Relaxed structures from a DFT study of an adatom of P on free-standing monolayer 2H-WSe2

They can include metastable forms and reference structures, such as a clean host or a free molecule. Learned potentials proposed many of the starting structures, and made any amorphous part.

A slab (PSe72W36, net moment 1 μB), relaxed in r2SCAN+rVV10:
109
Lattice="19.7951 0 0 -9.8975 17.143 0 0 0 19" pbc="T T F"
Se -0.003 1.925 6.885
Se 3.302 1.908 6.898
Se 6.601 1.906 6.907
Se 9.896 1.906 6.907
Se 13.195 1.907 6.9
Se 16.499 1.919 6.89
Se -1.65 4.77 6.905
Se 1.65 4.766 6.908
Se 4.95 4.764 6.909
Se 8.249 4.764 6.909
Se 11.548 4.764 6.91
Se 14.846 4.766 6.907
Se -3.299 7.619 6.914
Se -0.001 7.619 6.913
Se 3.299 7.62 6.911
Se 6.599 7.619 6.909
Se 9.898 7.62 6.91
Se 13.198 7.62 6.912
Se -4.947 10.474 6.912
Se -1.65 10.475 6.913
Se 1.647 10.473 6.91
Se 4.945 10.472 6.904
Se 8.25 10.478 6.907
Se 11.551 10.473 6.906
Se -6.593 13.327 6.906
Se -3.296 13.33 6.908
Se -0.003 13.33 6.907
Se 3.294 13.328 6.905
Se 6.587 13.325 6.876
Se 9.908 13.328 6.884
Se -8.223 16.175 6.87
Se -4.944 16.189 6.906
Se -1.649 16.189 6.908
Se 1.644 16.189 6.905
Se 4.925 16.179 6.868
Se 8.248 16.191 6.878
W 0.032 -0.001 8.53
W 8.239 14.272 8.536
W 6.567 17.132 8.532
W 3.291 0 8.559
W 6.6 0 8.572
W 9.897 0.001 8.572
W -1.647 2.862 8.566
W 1.649 2.852 8.562
W 4.948 2.856 8.57
W 8.248 2.859 8.574
W 11.548 2.855 8.571
W 14.848 2.856 8.563
W -3.298 5.711 8.576
W -0.002 5.712 8.575
W 3.299 5.715 8.575
W 6.599 5.715 8.575
W 9.898 5.715 8.576
W 13.198 5.715 8.576
W -4.948 8.571 8.579
W -1.649 8.572 8.579
W 1.649 8.571 8.577
W 4.95 8.573 8.575
W 8.247 8.574 8.573
W 11.547 8.573 8.576
W -3.299 11.429 8.577
W 0.001 11.429 8.576
W 3.3 11.424 8.571
W 6.592 11.44 8.562
W 9.905 11.437 8.564
W 13.195 11.426 8.574
W -8.25 14.294 8.56
W -4.946 14.282 8.571
W -1.65 14.285 8.574
W 1.645 14.284 8.569
W 4.958 14.295 8.555
W 3.308 17.139 8.559
P 8.262 16.23 10.007
Se -0.005 1.883 10.224
Se 3.295 1.901 10.232
Se 6.597 1.905 10.237
Se 9.899 1.904 10.238
Se 13.203 1.9 10.23
Se 16.501 1.88 10.22
Se -1.649 4.756 10.241
Se 1.649 4.752 10.235
Se 4.948 4.76 10.238
Se 8.248 4.763 10.241
Se 11.548 4.759 10.239
Se 14.848 4.753 10.238
Se -3.299 7.616 10.243
Se 0.001 7.617 10.242
Se 3.301 7.62 10.241
Se 6.6 7.622 10.24
Se 9.896 7.622 10.24
Se 13.196 7.619 10.242
Se -4.95 10.477 10.242
Se -1.649 10.477 10.243
Se 1.652 10.478 10.241
Se 4.953 10.483 10.237
Se 8.247 10.489 10.228
Se 11.543 10.482 10.24
Se -6.606 13.339 10.232
Se -3.3 13.334 10.241
Se 0.002 13.334 10.241
Se 3.31 13.339 10.227
Se 6.609 13.354 10.225
Se 9.883 13.354 10.223
Se -8.263 16.193 10.229
Se -4.957 16.193 10.23
Se -1.649 16.191 10.238
Se 1.658 16.191 10.23
Se 4.965 16.189 10.228
Se 8.262 16.252 12.132

A slab (PSe72W36, net moment 1 μB), relaxed in HSE06:
109
Lattice="19.7233 0 0 -9.8616 17.0809 0 0 0 19" pbc="T T F"
Se -0.001 1.922 6.881
Se 3.292 1.901 6.896
Se 6.578 1.898 6.907
Se 9.861 1.899 6.907
Se 13.148 1.9 6.903
Se 16.437 1.909 6.892
Se 4.932 4.748 6.908
Se 8.22 4.746 6.91
Se 11.506 4.747 6.911
Se 14.791 4.749 6.908
Se -1.646 4.752 6.906
Se 1.645 4.75 6.907
Se -3.288 7.592 6.914
Se -0.001 7.592 6.912
Se 3.287 7.593 6.91
Se 6.575 7.592 6.909
Se 9.863 7.592 6.911
Se 13.15 7.592 6.914
Se -4.93 10.436 6.914
Se -1.644 10.437 6.913
Se 1.64 10.435 6.909
Se 4.928 10.434 6.905
Se 8.219 10.439 6.908
Se 11.509 10.434 6.907
Se -6.569 13.278 6.906
Se -3.285 13.282 6.909
Se -0.004 13.282 6.907
Se 3.282 13.28 6.905
Se 6.563 13.275 6.877
Se 9.869 13.28 6.892
Se -8.193 16.117 6.872
Se -4.925 16.13 6.905
Se -1.643 16.13 6.908
Se 1.638 16.131 6.904
Se 4.909 16.122 6.869
Se 8.217 16.13 6.888
W 0.034 0.008 8.527
W 8.201 14.216 8.541
W 6.541 17.069 8.535
W 3.282 0.001 8.555
W 6.576 0 8.568
W 9.862 0.001 8.569
W -1.639 2.849 8.561
W 1.645 2.843 8.556
W 4.931 2.846 8.565
W 8.219 2.848 8.57
W 11.506 2.845 8.568
W 14.794 2.847 8.561
W -3.287 5.691 8.573
W -0.002 5.693 8.571
W 3.288 5.695 8.57
W 6.576 5.694 8.571
W 9.862 5.694 8.573
W 13.15 5.693 8.573
W -4.931 8.54 8.576
W -1.643 8.54 8.575
W 1.643 8.54 8.573
W 4.932 8.541 8.571
W 8.217 8.542 8.57
W 11.505 8.542 8.574
W -3.287 11.387 8.574
W 0 11.387 8.573
W 3.287 11.383 8.567
W 6.568 11.396 8.561
W 9.868 11.392 8.563
W 13.147 11.385 8.572
W -8.216 14.242 8.557
W -4.929 14.231 8.568
W -1.644 14.233 8.571
W 1.639 14.233 8.566
W 4.939 14.243 8.552
W 3.294 17.075 8.558
P 8.247 16.176 10.003
Se -0.002 1.88 10.217
Se 3.284 1.895 10.223
Se 6.573 1.898 10.229
Se 9.863 1.897 10.231
Se 13.154 1.892 10.223
Se 16.441 1.877 10.214
Se -1.643 4.738 10.232
Se 1.643 4.736 10.226
Se 4.931 4.742 10.23
Se 8.218 4.745 10.233
Se 11.506 4.742 10.233
Se 14.794 4.737 10.232
Se -3.287 7.588 10.236
Se 0.001 7.589 10.235
Se 3.288 7.591 10.233
Se 6.575 7.593 10.233
Se 9.86 7.594 10.234
Se 13.148 7.591 10.236
Se -4.932 10.44 10.236
Se -1.643 10.439 10.236
Se 1.645 10.439 10.233
Se 4.933 10.443 10.229
Se 8.217 10.449 10.223
Se 11.501 10.443 10.234
Se -6.58 13.29 10.227
Se -3.288 13.287 10.234
Se 0.001 13.286 10.233
Se 3.296 13.29 10.219
Se 6.578 13.3 10.222
Se 9.85 13.302 10.216
Se -8.231 16.136 10.22
Se -4.938 16.135 10.223
Se -1.643 16.133 10.231
Se 1.65 16.132 10.225
Se 4.944 16.129 10.224
Se 8.26 16.194 12.131

A slab (PSe72W36, charge +1, net moment 2 μB), relaxed in rev-vdW-DF2:
109
Lattice="19.8263 0 0 -9.9132 17.1701 0 0 0 19" pbc="T T F"
Se 0.007 1.918 6.746
Se 6.611 1.909 6.749
Se 9.911 1.909 6.748
Se 16.515 1.918 6.746
Se 4.959 4.77 6.749
Se 8.261 4.769 6.747
Se 11.563 4.77 6.748
Se 6.609 7.629 6.748
Se 9.913 7.629 6.748
Se 6.604 13.344 6.746
Se 9.918 13.344 6.746
Se -8.249 16.217 6.746
Se 4.945 16.217 6.746
Se 3.308 1.91 6.753
Se 13.214 1.91 6.753
Se -1.652 4.765 6.761
Se 1.656 4.772 6.752
Se 14.866 4.772 6.752
Se -3.304 7.63 6.752
Se 0 7.63 6.752
Se 3.305 7.631 6.751
Se 13.217 7.631 6.751
Se -4.957 10.493 6.752
Se -1.652 10.493 6.753
Se 1.653 10.493 6.752
Se 4.956 10.488 6.752
Se 8.261 10.489 6.753
Se 11.566 10.489 6.752
Se -6.612 13.357 6.761
Se -3.305 13.355 6.752
Se 0 13.355 6.752
Se 3.308 13.357 6.761
Se -4.953 16.218 6.752
Se -1.652 16.216 6.751
Se 1.648 16.218 6.752
Se 8.261 16.216 6.808
W 0.056 0.033 8.435
W 3.31 0 8.436
W 6.611 0.003 8.433
W 9.911 0.003 8.433
W 13.212 0.001 8.436
W 16.465 0.033 8.435
W 18.174 2.848 8.442
W 1.656 2.866 8.436
W 4.961 2.864 8.433
W 8.261 2.864 8.431
W 11.561 2.864 8.432
W 14.866 2.866 8.436
W 0.004 5.723 8.436
W 3.308 5.724 8.433
W 6.61 5.722 8.431
W 9.912 5.722 8.431
W 13.214 5.724 8.433
W 16.518 5.723 8.436
W -4.957 8.585 8.434
W -1.652 8.584 8.434
W 1.653 8.585 8.434
W 4.958 8.582 8.433
W 8.261 8.58 8.432
W 11.564 8.582 8.433
W -3.305 11.447 8.434
W 0.001 11.447 8.434
W 3.306 11.443 8.436
W 6.606 11.441 8.436
W 9.916 11.441 8.436
W 13.216 11.443 8.436
W 8.261 14.243 8.435
W -4.954 14.312 8.436
W -1.652 14.309 8.434
W 1.65 14.312 8.436
W 4.969 14.315 8.441
W 11.553 14.315 8.442
Se 8.261 16.216 10.02
Se 0.012 1.925 10.131
Se 3.313 1.913 10.117
Se 6.612 1.91 10.115
Se 9.91 1.91 10.115
Se 13.209 1.913 10.116
Se 16.51 1.925 10.13
Se -1.652 4.769 10.115
Se 1.658 4.775 10.118
Se 4.96 4.771 10.115
Se 8.261 4.769 10.114
Se 11.562 4.771 10.115
Se 14.864 4.775 10.118
Se -3.305 7.632 10.117
Se 0.001 7.632 10.117
Se 3.306 7.63 10.116
Se 6.61 7.627 10.115
Se 9.913 7.627 10.115
Se 13.217 7.63 10.115
Se -4.956 10.492 10.117
Se -1.652 10.493 10.116
Se 1.652 10.492 10.117
Se 4.955 10.485 10.118
Se 8.261 10.483 10.116
Se 11.567 10.485 10.118
Se 6.6 13.335 10.13
Se 9.922 13.335 10.13
Se -6.609 13.354 10.115
Se -3.303 13.354 10.117
Se -0.001 13.354 10.117
Se 3.304 13.354 10.115
Se -8.24 16.218 10.131
Se -4.949 16.219 10.118
Se -1.652 16.217 10.116
Se 1.644 16.219 10.118
Se 4.935 16.218 10.13
P 8.261 16.213 12.254

A slab (PSe72W36, net moment 1 μB), relaxed in rev-vdW-DF2:
109
Lattice="19.8263 0 0 -9.9132 17.1701 0 0 0 19" pbc="T T F"
Se 3.321 1.902 6.744
Se 16.505 1.901 6.741
Se -1.656 4.785 6.746
Se 0.002 1.905 6.796
Se 6.613 1.907 6.767
Se 9.913 1.906 6.768
Se 13.213 1.906 6.765
Se 1.657 4.782 6.751
Se 4.958 4.769 6.767
Se 8.262 4.769 6.766
Se 11.564 4.769 6.765
Se 14.869 4.769 6.764
Se -3.306 7.636 6.765
Se 0.001 7.631 6.771
Se 3.306 7.635 6.766
Se 6.609 7.632 6.767
Se 9.913 7.631 6.767
Se 13.217 7.632 6.765
Se -4.956 10.494 6.77
Se -1.652 10.494 6.769
Se 1.652 10.493 6.77
Se 4.956 10.493 6.77
Se 8.26 10.493 6.768
Se 11.565 10.493 6.767
Se -6.606 13.352 6.767
Se -3.304 13.354 6.77
Se 0 13.354 6.772
Se 3.304 13.354 6.771
Se 6.607 13.352 6.768
Se 9.913 13.355 6.771
Se -8.256 16.208 6.757
Se -4.958 16.215 6.773
Se -1.652 16.215 6.769
Se 1.652 16.215 6.769
Se 4.959 16.215 6.773
Se 8.257 16.21 6.758
W 3.296 0.009 8.448
W 6.611 0.001 8.45
W 13.216 0.002 8.449
W 16.531 0.01 8.446
W 1.705 2.878 8.427
W 4.955 2.854 8.445
W 8.261 2.863 8.449
W 11.565 2.862 8.448
W 14.872 2.855 8.442
W 18.122 2.882 8.421
W -3.302 5.726 8.442
W 0 5.712 8.443
W 3.302 5.727 8.445
W 6.611 5.724 8.447
W 9.913 5.723 8.447
W 13.216 5.724 8.445
W -4.958 8.584 8.448
W -1.655 8.585 8.449
W 4.957 8.584 8.45
W 8.261 8.585 8.449
W 11.566 8.585 8.448
W -6.61 11.446 8.45
W 9.913 11.445 8.449
W -8.254 14.31 8.448
W 8.254 14.31 8.449
W 9.915 17.126 8.446
W 9.913 -0.001 8.451
W 1.655 8.585 8.45
W -3.303 11.447 8.451
W 0 11.445 8.452
W 3.303 11.447 8.452
W 6.61 11.446 8.45
W -4.958 14.305 8.451
W -1.653 14.309 8.452
W 1.653 14.309 8.452
W 4.958 14.305 8.452
Se -0.003 1.923 10.059
Se 3.304 1.91 10.138
Se 6.609 1.909 10.13
Se 9.914 1.908 10.13
Se 13.219 1.91 10.128
Se 16.525 1.914 10.133
Se -1.658 4.766 10.128
Se 1.658 4.768 10.13
Se 4.956 4.768 10.125
Se 8.261 4.77 10.13
Se 11.566 4.77 10.129
Se 14.87 4.768 10.122
Se -3.306 7.629 10.129
Se 0 7.623 10.125
Se 3.306 7.63 10.131
Se 6.609 7.63 10.13
Se 9.913 7.63 10.129
Se 13.217 7.629 10.129
Se -4.957 10.491 10.131
Se -1.653 10.491 10.133
Se 1.652 10.491 10.134
Se 4.957 10.492 10.131
Se 8.262 10.492 10.131
Se 11.565 10.492 10.131
Se -6.608 13.352 10.133
Se -3.305 13.355 10.134
Se 0 13.354 10.133
Se 3.305 13.355 10.134
Se 6.608 13.352 10.134
Se 9.913 13.355 10.127
Se -8.257 16.211 10.138
Se -4.961 16.22 10.127
Se -1.653 16.217 10.133
Se 1.654 16.217 10.133
Se 4.962 16.221 10.126
Se 8.258 16.211 10.138
P 0.002 1.847 12.259

A slab (PSe72W36, charge -1), relaxed in rev-vdW-DF2:
109
Lattice="19.8263 0 0 -9.9132 17.1701 0 0 0 19" pbc="T T F"
Se 0.002 1.925 6.75
Se 3.3 1.905 6.786
Se 6.609 1.906 6.787
Se 9.913 1.906 6.787
Se 13.222 1.905 6.785
Se 16.52 1.926 6.75
Se -1.652 4.768 6.792
Se 1.651 4.774 6.784
Se 4.955 4.77 6.787
Se 8.261 4.77 6.789
Se 11.567 4.77 6.787
Se 14.87 4.774 6.784
Se -3.303 7.633 6.792
Se -0.001 7.633 6.792
Se 3.302 7.633 6.792
Se 6.607 7.632 6.787
Se 9.915 7.632 6.787
Se 13.22 7.633 6.793
Se -4.954 10.493 6.792
Se -1.652 10.493 6.796
Se 1.65 10.493 6.792
Se 4.952 10.491 6.785
Se 8.261 10.498 6.786
Se 11.57 10.491 6.785
Se 6.594 13.344 6.75
Se 9.928 13.344 6.751
Se -6.61 13.355 6.792
Se -3.304 13.352 6.791
Se -0.001 13.352 6.792
Se 3.306 13.355 6.792
Se -8.245 16.209 6.75
Se -4.953 16.213 6.784
Se -1.652 16.213 6.792
Se 1.648 16.213 6.784
Se 4.94 16.209 6.75
Se 8.261 16.216 6.793
W 0.042 0.024 8.426
W 16.479 0.025 8.426
W 8.261 14.26 8.426
W 6.606 0 8.469
W 9.915 0 8.469
W 18.174 2.838 8.455
W 1.637 2.862 8.458
W 4.956 2.861 8.465
W 8.261 2.86 8.468
W 11.566 2.861 8.465
W 14.885 2.862 8.458
W 0.003 5.725 8.469
W 3.303 5.721 8.469
W 6.607 5.724 8.468
W 9.915 5.724 8.468
W 13.219 5.721 8.469
W 16.519 5.725 8.469
W -4.954 8.587 8.474
W -1.652 8.584 8.475
W 1.649 8.587 8.474
W 4.958 8.587 8.469
W 8.261 8.586 8.465
W 11.565 8.587 8.469
W -3.306 11.447 8.475
W 0.001 11.447 8.475
W 3.305 11.443 8.469
W 13.217 11.443 8.469
W 6.601 11.46 8.458
W 9.921 11.46 8.458
W -4.954 14.31 8.469
W -1.652 14.305 8.473
W 1.65 14.31 8.469
W 4.977 14.32 8.455
W 11.545 14.32 8.455
W -6.616 17.157 8.458
W 3.311 17.157 8.458
Se -0.005 1.885 10.148
Se 3.294 1.901 10.136
Se 6.605 1.908 10.148
Se 9.916 1.908 10.148
Se 13.228 1.901 10.136
Se 16.526 1.885 10.148
Se -1.652 4.75 10.139
Se 1.649 4.761 10.148
Se 4.955 4.766 10.148
Se 8.261 4.769 10.147
Se 11.567 4.766 10.148
Se 14.872 4.761 10.148
Se 3.306 7.63 10.15
Se 6.61 7.634 10.148
Se 9.912 7.634 10.148
Se 13.216 7.63 10.15
Se 4.962 10.499 10.149
Se 8.261 10.506 10.137
Se 11.56 10.5 10.149
Se -6.626 13.364 10.139
Se 3.321 13.364 10.139
Se 6.626 13.37 10.149
Se 9.896 13.37 10.148
Se -8.283 16.224 10.148
Se -4.965 16.218 10.148
Se -1.652 16.218 10.149
Se 1.66 16.218 10.148
Se 4.978 16.224 10.148
Se 8.26 16.216 10.111
Se -3.304 7.627 10.155
Se 0 7.627 10.155
Se -4.96 10.495 10.155
Se -1.652 10.493 10.155
Se 1.655 10.495 10.155
Se -3.308 13.356 10.155
Se 0.003 13.356 10.155
P 8.258 16.214 12.25
